Relaxed crystal structures

Sc4Ag3Zn (P4/mmm), relaxed in r2SCAN:
{"group": "P4/mmm", "cell": {"a": 3.398, "c": 13.558}, "sites": [["Sc", "2g", 0, 0, 0.1267], ["Sc", "2g", 0, 0, 0.3798], ["Ag", "1c", 0.5, 0.5, 0], ["Ag", "2h", 0.5, 0.5, 0.2546], ["Zn", "1d", 0.5, 0.5, 0.5]]}

Sc4Cu3Zn (P4/mmm), relaxed in r2SCAN:
{"group": "P4/mmm", "cell": {"a": 3.258, "c": 13.087}, "sites": [["Sc", "2g", 0, 0, 0.1231], ["Sc", "2g", 0, 0, 0.3683], ["Cu", "1c", 0.5, 0.5, 0], ["Cu", "2h", 0.5, 0.5, 0.2476], ["Zn", "1d", 0.5, 0.5, 0.5]]}

Sc4Cd3Zn (P4/mmm), relaxed in r2SCAN:
{"group": "P4/mmm", "cell": {"a": 3.451, "c": 14.105}, "sites": [["Sc", "2g", 0, 0, 0.1288], ["Sc", "2g", 0, 0, 0.3873], ["Cd", "1c", 0.5, 0.5, 0], ["Cd", "2h", 0.5, 0.5, 0.2579], ["Zn", "1d", 0.5, 0.5, 0.5]]}

Sc4CdZn3 (P4/mmm), relaxed in r2SCAN:
{"group": "P4/mmm", "cell": {"a": 3.358, "c": 13.701}, "sites": [["Sc", "2g", 0, 0, 0.1209], ["Sc", "2g", 0, 0, 0.3598], ["Zn", "1c", 0.5, 0.5, 0], ["Zn", "2h", 0.5, 0.5, 0.2403], ["Cd", "1d", 0.5, 0.5, 0.5]]}

Sc3Zn2Al (Cmmm), relaxed in r2SCAN:
{"group": "Cmmm", "cell": {"a": 4.724, "b": 14.192, "c": 3.361}, "sites": [["Sc", "2a", 0, 0, 0], ["Sc", "4i", 0, 0.3293, 0], ["Zn", "4j", 0, 0.163, 0.5], ["Al", "2c", 0.5, 0, 0.5]]}

Sc3RhZn2 (Cmmm), relaxed in r2SCAN:
{"group": "Cmmm", "cell": {"a": 4.643, "b": 13.844, "c": 3.327}, "sites": [["Sc", "2a", 0, 0, 0], ["Sc", "4i", 0, 0.3401, 0], ["Rh", "2c", 0.5, 0, 0.5], ["Zn", "4j", 0, 0.1698, 0.5]]}

Sc3RhZn2 (P-3m1), relaxed in r2SCAN:
{"group": "P-3m1", "cell": {"a": 4.637, "c": 5.721}, "sites": [["Sc", "1a", 0, 0, 0], ["Sc", "2d", "1/3", "2/3", 0.6612], ["Rh", "1b", 0, 0, 0.5], ["Zn", "2d", "1/3", "2/3", 0.1645]]}

Sc4Ag3Zn (P4/mmm), relaxed in PBEsol:
{"group": "P4/mmm", "cell": {"a": 3.363, "c": 13.443}, "sites": [["Sc", "2g", 0, 0, 0.1269], ["Sc", "2g", 0, 0, 0.3811], ["Ag", "1c", 0.5, 0.5, 0], ["Ag", "2h", 0.5, 0.5, 0.2553], ["Zn", "1d", 0.5, 0.5, 0.5]]}
